Relaxed point defects in LiCu3P4Y8O8 (Aem2)

Each is one defect in a periodic cell, named by the atoms that it adds and removes. Nearby atoms may have rearranged, and its site needn't be the most stable one. Unless it was free, the lattice is the bulk crystal's, which may come from another functional.

P in place of one Li atom (Cu18Li5O48P25Y48, charge -3, atomic moments summing to 0.6 μB), loosely relaxed in r2SCAN:
144
Lattice="0 0 13.4279 0 -11.6309 6.714 14.0966 0 0" pbc="T T T"
O 9.764 -0.068 1.089
O 4.361 0 1.122
Cu 7.062 -0.007 1.111
P 0.04 -1.916 2.231
P 7.043 -1.936 2.232
O 2.679 -3.876 3.341
O 11.418 -3.883 3.344
Cu 0.009 -3.854 3.35
Y 4.923 -3.894 3.36
Y 9.171 -3.881 3.358
O 11.404 -0.099 3.447
O 2.701 0 3.38
Cu 14.072 -0.108 3.495
Y 12.04 -5.839 4.419
Y 2.103 -1.941 4.427
Y 2.039 -5.841 4.486
O 4.354 -5.825 4.472
Cu 7.061 -5.818 4.471
O 9.755 -5.83 4.477
O 4.356 -1.955 4.487
O 9.709 -1.982 4.488
Y 12.003 -1.98 4.512
Cu 7.054 -1.942 4.467
P 0.019 -7.739 5.427
P 7.053 -7.751 5.585
P 0.008 -3.911 5.581
P 7.038 -3.881 5.591
P 7.036 -0.006 5.59
P 0.009 -0.039 5.694
O 11.295 -9.684 6.553
O 2.81 -9.688 6.653
Y 4.965 -9.693 6.697
Y 9.159 -9.694 6.733
Li 13.684 -5.877 6.693
O 2.662 -5.834 6.702
Y 4.917 -5.836 6.708
Y 9.249 -5.813 6.703
O 11.58 -5.802 6.698
Li 0.417 -1.997 6.704
O 2.553 -1.965 6.711
Y 4.89 -1.953 6.702
Y 9.149 -1.955 6.695
O 11.406 -1.962 6.714
P 0.019 -9.608 7.351
Y 2.003 -11.557 7.777
Y 2.027 -7.799 7.782
O 4.378 -7.75 7.833
Cu 7.067 -7.745 7.826
O 9.738 -7.68 7.807
Y 2.087 -3.966 7.83
O 4.345 -3.877 7.819
Cu 7.041 -3.882 7.824
O 9.75 -3.893 7.826
Y 12.018 -3.851 7.831
Y 12.014 -0.072 7.822
O 4.355 -0.037 7.81
Cu 7.04 -0.011 7.826
O 9.74 -0.016 7.806
Y 12.061 -11.434 7.871
Y 12.034 -7.919 7.891
P 7.075 -9.69 8.95
P 7.041 -5.809 8.948
P 14.055 -1.998 8.908
P 7.048 -1.943 8.948
P 0.041 -5.861 8.951
P 14.093 -9.709 9.446
Y 9.2 -11.607 10.037
Y 9.19 -7.775 10.043
Cu 0.016 -0.037 9.958
O 2.673 -0.016 10.046
O 11.422 -0.014 10.029
Y 4.924 -11.624 10.057
O 2.702 -7.755 10.095
Y 4.928 -7.756 10.055
Cu 0.009 -3.903 10.052
O 2.68 -3.88 10.053
Y 4.924 -3.863 10.077
Y 9.171 -3.88 10.073
O 11.42 -3.877 10.056
O 11.398 -7.66 10.169
Cu 14.08 -7.668 10.225
Y 11.93 -9.698 11.141
Y 2.103 -5.814 11.144
Y 12.042 -1.921 11.136
O 4.388 -9.689 11.2
Cu 7.078 -9.694 11.192
O 4.356 -5.8 11.208
Cu 7.049 -5.81 11.185
O 9.711 -5.773 11.208
Y 12.007 -5.778 11.227
Y 2.033 -1.919 11.21
O 4.351 -1.933 11.188
Cu 7.062 -1.935 11.188
O 9.755 -1.932 11.188
Y 2.113 -9.696 11.251
O 9.695 -9.694 11.286
P 0.013 -0.04 12.169
P 7.039 -7.744 12.303
P 0.011 -3.863 12.289
P 7.038 -3.866 12.307
P 0.019 -7.734 12.42
Y 4.963 -9.698 13.421
Li 13.667 -9.702 13.412
Li 0.419 -5.772 13.416
O 2.556 -5.796 13.426
Y 4.887 -5.794 13.423
Y 9.151 -5.797 13.413
O 11.409 -5.798 13.426
O 11.584 -1.961 13.406
O 2.652 -1.913 13.418
Y 4.905 -1.909 13.421
Y 9.259 -1.934 13.415
Li 13.678 -1.9 13.405
O 2.716 -9.699 13.456
Y 9.2 -9.697 13.462
O 11.538 -9.695 13.469
Y 2.085 -11.587 14.545
Y 2.092 -7.809 14.541
O 4.359 -7.725 14.514
Cu 7.038 -7.744 14.538
O 9.74 -7.743 14.514
Y 12.013 -7.689 14.532
O 4.34 -3.868 14.533
Cu 7.044 -3.868 14.538
O 9.752 -3.858 14.539
Y 12.022 -3.908 14.547
Y 2.076 -3.789 14.545
P 0.054 -9.702 15.633
P 7.037 -9.69 15.645
P 14.056 -5.752 15.617
P 7.048 -5.805 15.659
Cu 0.02 -7.715 16.65
O 11.423 -7.745 16.739
Y 4.912 -11.629 16.78
Y 9.178 -11.621 16.771
Y 4.917 -7.756 16.774
Y 9.177 -7.763 16.765
O 2.681 -7.745 16.756
O 4.37 -9.692 17.845
O 9.711 -9.691 17.81
Y 2.053 -9.693 17.914
Cu 7.07 -9.693 17.886
Y 12.042 -9.692 17.884
P 7.056 -11.629 19.014

P in place of one Y atom (Cu18Li6O48P25Y47, charge -2), loosely relaxed in r2SCAN:
144
Lattice="0 0 13.4279 0 -11.6309 6.714 14.0966 0 0" pbc="T T T"
O 4.343 0 1.115
Y 2.095 -0.087 1.157
P 0.107 -1.924 2.26
P 7.083 -1.925 2.256
O 11.404 -0.465 3.154
Cu 0.032 -3.856 3.373
O 2.688 -3.881 3.379
Y 4.932 -3.864 3.387
Y 9.176 -3.865 3.382
O 11.429 -3.903 3.369
Y 9.281 -0.006 3.353
Y 12.026 -5.826 4.439
Y 2.076 -5.809 4.508
O 4.36 -5.81 4.497
Cu 7.063 -5.814 4.488
O 9.752 -5.823 4.498
Y 12.032 -1.996 4.535
Y 2.071 -1.895 4.469
O 4.341 -1.926 4.507
Cu 7.079 -1.936 4.496
O 9.711 -1.993 4.575
P 0.007 -7.756 5.598
P 7.039 -7.751 5.601
P 0.024 -3.897 5.61
P 7.035 -3.878 5.615
P 0.087 -0.006 5.643
P 7.005 -0.006 5.619
O 11.427 -9.671 6.571
Li 0.368 -9.688 6.743
Y 9.166 -9.673 6.669
O 2.672 -5.816 6.735
Y 4.938 -5.817 6.718
Y 9.21 -5.805 6.714
O 11.554 -5.792 6.704
Li 13.776 -5.82 6.727
Li 0.32 -1.957 6.736
Y 4.89 -1.927 6.729
O 2.487 -9.69 6.804
Y 4.876 -9.695 6.751
O 2.572 -1.962 6.755
O 11.463 -1.954 6.766
Y 9.183 -1.946 6.755
O 9.714 -11.602 7.739
Y 11.999 -7.832 7.713
Cu 7.083 -11.626 7.84
Y 11.973 -11.525 7.831
O 4.341 -7.757 7.834
Cu 7.041 -7.751 7.836
O 9.743 -7.73 7.781
O 4.359 -3.882 7.849
O 9.745 -0.031 7.843
Y 2.093 -7.682 7.882
Y 2.101 -3.917 7.862
Cu 7.044 -3.882 7.85
O 9.767 -3.905 7.857
Y 12.027 -3.839 7.869
O 4.345 -0.02 7.854
Cu 7.058 -0.005 7.852
P 7.01 -9.687 8.953
P 13.988 -9.654 9.02
P 0.046 -5.834 8.979
P 7.056 -5.818 8.967
P 14.09 -1.955 8.993
P 7.055 -1.944 8.972
P 11.925 -9.401 10.04
O 11.468 -7.67 10.012
O 2.689 -11.608 10.067
Y 4.943 -11.598 10.11
Cu 13.94 -11.607 10.126
O 2.682 -7.756 10.081
Y 4.933 -7.787 10.114
Y 9.144 -7.781 10.071
Cu 0.031 -3.894 10.093
O 2.68 -3.878 10.093
Y 4.929 -3.877 10.094
Y 9.189 -3.907 10.096
O 11.443 -3.89 10.102
O 2.676 -0.007 10.098
Y 4.921 -0.009 10.091
Y 9.179 -0.005 10.062
O 11.437 -0.013 10.069
Cu 14.07 -7.736 10.171
O 4.33 -9.69 11.223
Cu 7.195 -9.7 11.206
O 9.502 -9.687 11.217
O 9.776 -5.854 11.2
Y 2.093 -5.838 11.2
O 4.357 -5.815 11.231
Cu 7.038 -5.817 11.206
Y 2.076 -1.939 11.231
O 4.364 -1.948 11.209
Cu 7.076 -1.943 11.206
O 9.761 -1.948 11.213
Y 12.027 -1.933 11.168
Y 2.043 -9.708 11.289
Y 12.075 -5.797 11.266
Li 12.758 -9.711 12.275
P 7.013 -7.744 12.329
P 0.013 -3.86 12.33
P 7.068 -3.877 12.325
P 0.093 -7.754 12.394
Y 4.966 -9.693 13.427
Y 9.263 -9.69 13.44
Y 9.193 -5.82 13.429
O 11.467 -5.801 13.446
O 2.693 -1.943 13.441
Y 4.956 -1.93 13.436
Y 9.23 -1.94 13.436
O 11.567 -1.942 13.433
O 2.72 -9.692 13.464
Li 0.353 -5.791 13.462
O 2.578 -5.786 13.471
Y 4.895 -5.82 13.457
Li 13.72 -1.918 13.455
O 11.46 -9.695 13.656
Y 2.07 -11.566 14.547
Y 12.065 -11.624 14.546
Y 12.07 -7.77 14.545
O 9.75 -7.71 14.548
Y 2.077 -7.822 14.557
O 4.348 -7.733 14.571
Cu 7.059 -7.747 14.562
O 4.374 -3.867 14.565
Cu 7.064 -3.868 14.561
O 9.771 -3.868 14.55
Y 12.026 -3.911 14.581
Y 2.108 -3.824 14.585
P 0.063 -9.697 15.651
P 7.032 -9.688 15.675
P 7.057 -5.804 15.68
P 14.087 -5.803 15.706
Cu 0.032 -11.624 16.792
Cu 0.033 -7.762 16.786
O 2.673 -7.755 16.818
Y 9.178 -7.754 16.774
O 11.435 -7.752 16.778
Y 4.919 -7.749 16.81
O 9.726 -9.695 17.848
Y 2.067 -9.702 17.89
Cu 7.031 -9.692 17.911
Y 12.046 -9.7 17.857
O 4.328 -9.695 17.966
P 0.02 -11.628 19.037
P 7.038 -11.627 19.029

P in place of one Y atom (Cu18Li6O48P25Y47, charge -4), loosely relaxed in r2SCAN:
144
Lattice="0 0 13.4279 0 -11.6309 6.714 14.0966 0 0" pbc="T T T"
Y 2.093 -0.058 1.195
P 0.069 -1.868 2.298
P 7.093 -1.908 2.271
O 10.99 -1.268 2.642
Y 9.285 -0.071 3.266
O 11.426 -3.974 3.441
O 2.676 -3.864 3.389
Y 4.921 -3.86 3.411
Cu 0.042 -3.828 3.379
Y 9.195 -3.821 3.407
O 2.738 0 3.379
Y 12.03 -5.858 4.472
Y 2.066 -5.804 4.52
O 4.35 -5.8 4.502
Cu 7.089 -5.804 4.498
O 9.736 -5.843 4.522
Y 11.984 -2.013 4.463
Y 2.073 -1.867 4.486
O 4.352 -1.936 4.525
Cu 7.099 -1.927 4.517
O 9.68 -1.984 4.697
P 0.032 -7.751 5.6
P 7.014 -7.743 5.6
P 0.018 -3.908 5.62
P 7.027 -3.876 5.63
Y 9.182 -9.665 6.607
O 11.465 -9.681 6.567
Li 0.351 -9.699 6.703
O 2.68 -5.809 6.739
Y 4.943 -5.822 6.727
Y 9.241 -5.82 6.742
O 11.567 -5.794 6.707
Li 0.287 -1.968 6.74
Y 4.9 -1.938 6.738
O 2.529 -9.689 6.775
Y 4.881 -9.689 6.757
Li 13.741 -5.838 6.761
O 2.595 -1.982 6.768
Y 9.195 -1.935 6.814
O 11.488 -1.949 6.783
O 9.675 -11.538 7.619
O 9.694 -7.801 7.7
O 4.349 -11.626 7.841
Cu 7.083 -11.617 7.831
Y 11.97 -11.619 7.8
Cu 7.076 -7.75 7.841
O 4.346 -7.749 7.838
O 9.761 -0.002 7.846
Y 11.982 -7.846 7.86
Y 2.084 -7.685 7.909
Y 2.105 -3.928 7.877
O 4.373 -3.892 7.872
Cu 7.047 -3.885 7.867
O 9.77 -3.899 7.868
Y 12.024 -3.857 7.884
O 4.358 -0.028 7.862
P 0.129 -9.713 8.958
P 6.993 -9.685 8.955
P 0.081 -5.877 9.016
P 7.085 -5.821 8.986
P 0.011 -1.964 8.995
P 7.057 -1.939 8.983
O 11.205 -6.942 9.696
P 12.17 -9.85 9.902
Y 4.967 -11.588 10.124
O 2.729 -7.754 10.091
Y 4.96 -7.786 10.12
Y 9.256 -7.726 10.053
Cu 0.039 -3.911 10.091
O 2.684 -3.882 10.1
Y 4.926 -3.885 10.123
Y 9.175 -3.881 10.121
O 11.425 -3.812 10.107
O 2.68 -0.001 10.108
Y 4.919 -0.006 10.102
Cu 13.771 -11.565 10.207
Cu 13.843 -7.851 10.194
Y 12.032 -1.906 11.143
O 4.341 -9.685 11.234
Cu 7.254 -9.699 11.197
O 9.54 -9.718 11.162
Y 2.072 -5.875 11.195
O 4.352 -5.815 11.242
Cu 7.092 -5.806 11.232
Y 2.067 -1.946 11.237
O 4.347 -1.945 11.218
Cu 7.085 -1.931 11.219
O 9.734 -1.902 11.218
Y 2.049 -9.699 11.281
Y 12.008 -5.714 11.251
O 9.68 -5.686 11.381
Li 12.764 -9.689 12.213
P 6.998 -11.625 12.342
P 7.03 -7.748 12.332
P 0.049 -3.853 12.333
P 0.02 -0.011 12.306
P 0.149 -11.625 12.402
P 0.12 -7.753 12.394
P 7.017 -3.854 12.351
O 11.569 -2.008 13.339
Y 4.978 -9.688 13.427
Y 9.287 -9.694 13.393
Y 4.941 -1.919 13.441
O 2.743 -9.687 13.488
Li 0.285 -5.786 13.462
O 2.595 -5.776 13.482
Y 4.901 -5.803 13.455
Y 9.193 -5.801 13.512
O 11.483 -5.784 13.516
O 2.678 -1.938 13.461
Y 9.259 -1.929 13.47
Li 13.766 -1.931 13.451
O 11.484 -9.688 13.612
Y 2.087 -11.573 14.549
Y 12.088 -11.611 14.533
Y 2.085 -7.809 14.548
Y 12.084 -7.763 14.541
Cu 7.053 -11.629 14.574
O 4.362 -7.717 14.57
Cu 7.058 -7.74 14.565
O 9.762 -7.74 14.551
O 4.37 -3.855 14.59
Cu 7.055 -3.852 14.587
O 9.757 -3.867 14.591
Y 12 -3.852 14.641
Y 2.105 -3.83 14.589
P 0.077 -9.688 15.652
P 7.034 -9.681 15.676
P 0.01 -5.784 15.717
P 7.058 -5.795 15.694
Cu 0.05 -11.622 16.778
Y 9.183 -11.614 16.773
O 11.445 -11.625 16.768
Cu 0.045 -7.751 16.784
O 2.682 -7.745 16.815
Y 4.921 -7.734 16.808
Y 9.187 -7.749 16.764
O 11.447 -7.75 16.775
O 9.743 -9.681 17.819
Y 2.079 -9.689 17.892
O 4.337 -9.682 17.948
Cu 7.004 -9.681 17.907
Y 12.068 -9.691 17.87
P 6.995 -11.616 19.023

P in place of one Y atom (Cu18Li6O48P25Y47, charge -6), loosely relaxed in r2SCAN:
144
Lattice="0 0 13.4279 0 -11.6309 6.714 14.0966 0 0" pbc="T T T"
Y 2.19 -0.12 1.096
O 3.969 -1.144 1.793
P 0.081 -1.898 2.212
P 7.096 -1.853 2.215
Cu 0.005 -3.831 3.332
Y 4.907 -3.782 3.322
O 11.444 -3.838 3.334
O 2.66 -3.821 3.351
Y 9.181 -3.834 3.375
Y 4.89 -0.047 3.422
Y 12.031 -5.791 4.442
Y 2.091 -1.882 4.426
O 9.734 -1.907 4.445
Y 12.019 -1.894 4.445
Cu 7.056 -5.774 4.464
O 9.793 -5.764 4.47
Y 2.066 -5.726 4.509
O 4.373 -5.716 4.462
Cu 7.099 -1.895 4.47
O 4.329 -1.919 4.597
P 7.157 -7.69 5.602
P 14.092 -7.72 5.611
P 7.056 -3.834 5.582
P 14.086 -3.845 5.574
O 11.45 -1.923 6.566
Li 0.431 -9.698 6.71
O 2.381 -9.709 6.726
Y 9.139 -9.672 6.716
O 11.438 -9.661 6.741
Y 9.231 -5.86 6.687
O 2.654 -5.785 6.667
Y 4.95 -5.794 6.699
O 11.587 -5.82 6.699
Li 13.662 -5.767 6.721
Li 0.377 -1.921 6.702
O 2.497 -1.942 6.734
Y 4.903 -1.946 6.746
Y 9.215 -1.913 6.822
O 9.741 -3.986 7.74
O 9.823 -11.612 7.85
Cu 6.746 -11.506 7.809
Y 12.05 -11.55 7.834
Cu 6.958 -7.754 7.831
Y 12.042 -7.786 7.849
Y 2.193 -7.743 7.824
O 9.806 -7.717 7.843
Y 2.066 -3.945 7.821
O 4.332 -3.858 7.807
Cu 7.095 -3.869 7.815
O 4.329 -0.055 7.773
Y 11.95 -3.703 7.887
Y 11.962 -0.157 7.913
O 4.34 -7.418 8.022
P 0.06 -5.836 8.946
P 14.035 -1.954 8.945
P 7.09 -1.929 8.946
P 14.025 -9.673 8.964
P 7.191 -9.648 9.004
P 7.097 -5.794 8.956
Y 9.163 -11.581 10.046
O 2.662 -3.964 10.014
Y 4.943 -3.93 10.043
Y 9.236 -3.765 10
Y 9.226 -0.036 10.024
Cu 0.082 -11.597 10.067
O 11.429 -11.599 10.066
Cu 0.024 -7.75 10.087
O 2.65 -7.793 10.123
Y 4.941 -7.757 10.086
O 11.433 -7.751 10.084
Y 9.175 -7.745 10.06
O 11.449 -4.011 10.125
Cu 14.029 -3.901 10.051
O 2.589 -0.178 10.064
Cu 0.025 0 10.063
Y 4.887 -0.042 10.099
O 2.597 -11.482 10.219
Y 11.954 -1.913 11.036
Y 2.065 -5.837 11.143
O 4.358 -2.087 11.093
Y 2.05 -2.031 11.137
Cu 7.057 -9.68 11.23
O 9.798 -9.669 11.244
Y 12.036 -9.69 11.17
O 4.327 -5.836 11.214
Cu 7.121 -5.809 11.193
O 9.73 -5.832 11.24
Y 12.009 -5.85 11.244
Cu 7.109 -1.967 11.185
O 4.381 -9.66 11.276
Y 2.07 -9.645 11.288
O 9.737 -1.918 11.368
P 7.043 -11.61 12.349
P 14.081 -11.61 12.32
P 14.093 -7.761 12.337
P 7.066 -7.737 12.345
P 7.035 -3.882 12.322
P 14.051 -3.905 12.288
P 7.251 -0.044 12.296
P 14.059 -0.005 12.294
O 2.585 -2.037 13.248
Y 9.243 -9.628 13.433
Li 0.395 -5.808 13.431
O 2.494 -5.809 13.417
Y 4.902 -5.804 13.397
Y 9.156 -5.795 13.438
Y 4.897 -1.962 13.385
Li 13.675 -1.943 13.38
O 2.677 -9.671 13.484
Y 4.938 -9.688 13.499
Li 13.635 -9.706 13.478
O 11.594 -9.631 13.463
O 11.425 -5.814 13.459
Y 9.239 -1.894 13.518
O 11.585 -1.94 13.494
O 9.752 -11.488 14.463
O 4.333 -7.666 14.498
O 4.322 -3.994 14.533
Y 12.018 -3.917 14.542
Y 2.103 -3.792 14.536
Y 2.094 -11.578 14.58
Cu 7.055 -11.592 14.587
Y 2.086 -7.787 14.596
Cu 7.071 -7.749 14.588
O 9.762 -7.722 14.562
Y 12.014 -7.686 14.597
O 9.766 -3.869 14.559
Cu 7.041 -3.819 14.559
P 0.088 -9.672 15.701
P 7.098 -9.675 15.748
P 7.065 -5.77 15.659
P 14.035 -5.787 15.669
Y 4.891 -7.687 16.715
O 11.452 -11.482 16.838
O 4.038 -9.65 16.789
Y 9.158 -7.785 16.849
Cu 0.071 -7.722 16.809
O 11.429 -7.722 16.795
O 2.596 -7.53 16.797
Y 2.169 -9.723 17.85
O 9.795 -9.64 17.937
Cu 6.763 -9.67 18.035
Y 12.051 -9.648 17.966
P 5.208 -10.827 19.544

P in place of one Cu atom (Cu17Li6O48P25Y48, charge +2), loosely relaxed in r2SCAN:
144
Lattice="0 0 13.4279 0 -11.6309 6.714 14.0966 0 0" pbc="T T T"
Y 2.186 -0.053 1.149
Cu 7.047 0.001 1.104
O 9.705 -0.009 1.074
P 7.045 -1.945 2.232
P 0.043 -1.891 2.263
O 2.683 -3.866 3.346
O 11.413 -3.855 3.343
Cu 14.094 -3.798 3.343
Y 4.952 -3.898 3.358
Y 9.146 -3.877 3.355
P 0 -0.009 3.362
O 2.853 -0.001 3.361
Y 9.065 -0.01 3.354
Y 11.996 -5.804 4.443
Y 2.206 -1.924 4.43
Y 2.082 -5.813 4.489
O 4.35 -5.817 4.472
Cu 7.065 -5.82 4.477
O 9.752 -5.81 4.487
O 4.406 -1.968 4.515
Cu 7.03 -1.95 4.485
O 9.692 -1.96 4.495
Y 11.915 -1.918 4.477
P 0.004 -7.783 5.612
P 7.046 -7.749 5.595
P 7.051 -3.884 5.605
P 14.089 -3.872 5.571
Li 0.383 -9.734 6.738
Y 4.911 -9.681 6.709
Y 9.141 -9.678 6.696
O 11.424 -9.69 6.744
O 2.668 -5.8 6.709
Y 4.947 -5.802 6.696
Y 9.192 -5.8 6.705
O 11.554 -5.805 6.717
Li 13.76 -5.818 6.703
Li 0.354 -1.93 6.66
O 2.552 -1.917 6.701
Y 4.925 -1.943 6.736
Y 9.139 -1.94 6.722
O 11.425 -1.913 6.701
O 2.542 -9.698 6.752
O 4.394 -11.62 7.791
Y 11.952 -7.769 7.825
Y 2.137 -7.685 7.819
O 4.362 -7.746 7.811
Cu 7.051 -7.742 7.828
O 9.733 -7.722 7.817
Y 2.101 -3.91 7.837
O 4.34 -3.858 7.826
Cu 7.049 -3.875 7.839
O 9.757 -3.879 7.82
Y 11.998 -3.82 7.83
O 4.367 -0.014 7.843
Y 11.914 -11.588 7.862
Y 11.949 -0.042 7.879
P 7.055 -9.679 8.946
P 14.066 -1.933 8.927
P 14.054 -9.766 9.006
P 0.033 -5.862 8.971
P 7.043 -5.806 8.954
P 7.056 -1.937 8.958
Y 5.033 -11.622 10.071
O 11.245 -11.621 10.074
Cu 0.005 -7.827 10.06
O 2.684 -7.774 10.054
Y 4.95 -7.75 10.072
O 11.411 -7.769 10.057
Y 9.141 -7.726 10.077
Cu 0.001 -3.881 10.067
O 2.658 -3.882 10.066
Y 4.925 -3.864 10.076
Y 9.173 -3.878 10.074
O 11.439 -3.882 10.063
Cu 0.002 -0.003 10.068
O 2.68 -0.005 10.079
Y 4.941 -0.012 10.094
Y 2.18 -9.705 11.202
O 4.406 -9.668 11.209
Cu 7.068 -9.678 11.199
O 9.691 -9.662 11.229
Y 11.894 -9.702 11.15
Y 2.099 -5.83 11.159
O 4.345 -5.815 11.201
Cu 7.031 -5.808 11.19
O 9.749 -5.809 11.187
Y 12.019 -5.825 11.205
Y 2.077 -1.94 11.223
O 4.349 -1.945 11.202
Cu 7.067 -1.942 11.191
O 9.753 -1.943 11.217
Y 11.999 -1.939 11.162
P 0.005 -11.62 12.195
P 7.049 -11.627 12.323
P 0.01 -7.769 12.288
P 7.049 -7.739 12.319
P 7.049 -3.875 12.308
P 14.094 -3.866 12.325
P -0.001 -0.002 12.305
O 2.682 -9.721 13.422
Y 4.964 -9.688 13.434
Y 9.175 -9.682 13.449
O 11.553 -9.713 13.424
Li 13.703 -9.694 13.385
Li 0.341 -5.822 13.424
O 2.543 -5.827 13.433
Y 4.905 -5.837 13.42
Y 9.151 -5.828 13.411
O 11.43 -5.831 13.425
Y 4.954 -1.949 13.413
Y 9.186 -1.949 13.426
Li 13.724 -1.905 13.438
O 2.673 -1.945 13.45
O 11.552 -1.936 13.455
Y 2.101 -7.815 14.541
O 4.343 -7.753 14.541
O 9.756 -7.771 14.547
Y 2.144 -3.863 14.54
O 4.366 -3.913 14.526
Cu 7.048 -3.887 14.541
O 9.737 -3.885 14.525
Y 11.965 -3.944 14.532
Y 2.149 -11.598 14.59
Cu 7.051 -11.628 14.56
O 9.733 -11.614 14.556
Cu 7.049 -7.752 14.555
Y 11.994 -7.715 14.554
P 0.033 -9.708 15.644
P 7.045 -9.685 15.673
P 7.055 -5.817 15.669
P 14.064 -5.777 15.687
Y 9.155 -11.622 16.808
O 11.417 -11.629 16.793
O 2.659 -7.757 16.775
Y 9.173 -7.764 16.799
O 11.44 -7.753 16.781
Cu 0 -7.745 16.781
Y 4.924 -7.75 16.794
Y 2.095 -9.697 17.881
O 4.342 -9.69 17.931
Cu 7.03 -9.686 17.906
O 9.752 -9.689 17.917
Y 12.026 -9.694 17.941
P 7.049 -11.627 19.014

P in place of one Cu atom (Cu17Li6O48P25Y48, charge +1, atomic moments summing to 0.6 μB), loosely relaxed in r2SCAN:
144
Lattice="0 0 13.4279 0 -11.6309 6.714 14.0966 0 0" pbc="T T T"
Cu 7.048 0.001 1.106
O 9.716 -0.01 1.078
Y 2.148 -0.052 1.169
P 0.043 -1.967 2.231
P 7.044 -1.945 2.234
O 2.683 -3.871 3.348
O 11.415 -3.861 3.349
Y 4.943 -3.898 3.361
Y 9.156 -3.878 3.359
Cu 14.094 -3.853 3.36
O 2.862 -0.01 3.364
Y 9.074 -0.009 3.359
Y 12.005 -5.812 4.444
Y 2.166 -1.922 4.426
Y 2.074 -5.816 4.49
O 4.351 -5.82 4.476
Cu 7.065 -5.821 4.477
O 9.751 -5.816 4.49
O 4.393 -1.974 4.516
Cu 7.03 -1.951 4.486
O 9.704 -1.965 4.495
Y 11.956 -1.913 4.474
P 0.002 -0.001 5.547
P 0.001 -7.772 5.594
P 7.047 -7.75 5.596
P 7.051 -3.885 5.604
P 14.093 -3.871 5.583
Li 0.391 -9.714 6.714
O 2.54 -9.699 6.74
Y 4.897 -9.685 6.71
Y 9.152 -9.685 6.698
O 11.424 -9.695 6.737
O 2.668 -5.806 6.71
Y 4.94 -5.807 6.699
Y 9.2 -5.803 6.709
O 11.552 -5.807 6.717
Li 13.767 -5.817 6.704
Li 0.368 -1.933 6.682
O 2.546 -1.925 6.706
Y 4.908 -1.944 6.731
Y 9.149 -1.941 6.716
O 11.426 -1.922 6.7
O 4.382 -11.618 7.792
O 4.355 -7.753 7.815
Y 11.978 -7.778 7.828
Y 2.111 -7.693 7.83
Cu 7.051 -7.744 7.829
O 9.738 -7.728 7.818
Y 2.092 -3.916 7.84
O 4.341 -3.861 7.827
Cu 7.047 -3.875 7.838
O 9.756 -3.88 7.822
Y 12.008 -3.823 7.831
O 4.359 -0.014 7.837
Y 11.951 -11.585 7.882
Y 11.979 -0.045 7.866
P 7.055 -9.68 8.948
P 14.052 -9.653 8.944
P 14.064 -1.933 8.937
P 0.036 -5.829 8.965
P 7.043 -5.807 8.954
P 7.055 -1.936 8.957
P 0.003 -11.617 10.052
Y 5.025 -11.623 10.074
O 11.238 -11.626 10.078
Cu 0.001 -7.765 10.078
O 2.682 -7.769 10.061
Y 4.94 -7.752 10.074
O 11.412 -7.762 10.062
Y 9.152 -7.73 10.077
Cu 0.001 -3.874 10.066
O 2.668 -3.878 10.07
Y 4.924 -3.864 10.079
Y 9.174 -3.881 10.075
O 11.431 -3.881 10.064
Cu 0.001 -0.004 10.074
O 2.68 -0.006 10.076
Y 4.935 -0.012 10.089
Y 11.936 -9.714 11.138
Y 2.138 -9.719 11.189
O 4.392 -9.667 11.206
Cu 7.068 -9.679 11.2
O 9.708 -9.66 11.228
Y 2.095 -5.823 11.16
O 4.347 -5.814 11.205
Cu 7.031 -5.81 11.191
O 9.746 -5.809 11.192
Y 12.022 -5.82 11.205
Y 2.07 -1.938 11.224
O 4.351 -1.942 11.202
Cu 7.067 -1.941 11.192
O 9.752 -1.942 11.213
Y 12.006 -1.939 11.16
P 7.049 -11.627 12.322
P 0.006 -7.768 12.3
P 7.048 -7.74 12.319
P 7.05 -3.874 12.31
P 14.094 -3.869 12.312
P -0.001 -0.003 12.309
O 2.677 -9.712 13.416
Y 4.95 -9.69 13.428
Y 9.191 -9.686 13.443
O 11.557 -9.707 13.424
Li 13.707 -9.7 13.399
Li 0.336 -5.818 13.422
O 2.545 -5.823 13.433
Y 4.899 -5.83 13.424
Y 9.155 -5.823 13.414
O 11.429 -5.826 13.425
Y 4.945 -1.944 13.416
Y 9.199 -1.945 13.426
Li 13.714 -1.92 13.429
O 2.672 -1.939 13.45
O 11.555 -1.933 13.452
Y 2.092 -7.813 14.54
O 4.343 -7.752 14.536
O 9.755 -7.769 14.541
Y 2.121 -3.854 14.545
O 4.361 -3.906 14.53
Cu 7.048 -3.885 14.543
O 9.742 -3.879 14.529
Y 11.984 -3.937 14.544
Y 2.118 -11.589 14.578
Cu 7.051 -11.629 14.558
O 9.741 -11.617 14.55
Cu 7.049 -7.754 14.553
Y 12.002 -7.715 14.553
P 0.037 -9.707 15.656
P 7.045 -9.687 15.672
P 7.055 -5.817 15.668
P 14.061 -5.799 15.679
Y 9.162 -11.621 16.804
O 11.418 -11.629 16.789
Cu 0 -7.756 16.774
O 2.667 -7.755 16.774
Y 9.174 -7.766 16.796
O 11.431 -7.756 16.78
Y 4.923 -7.749 16.791
Y 2.091 -9.695 17.873
O 4.345 -9.69 17.926
Cu 7.03 -9.688 17.907
O 9.749 -9.69 17.914
Y 12.031 -9.694 17.938
P 7.049 -11.628 19.016
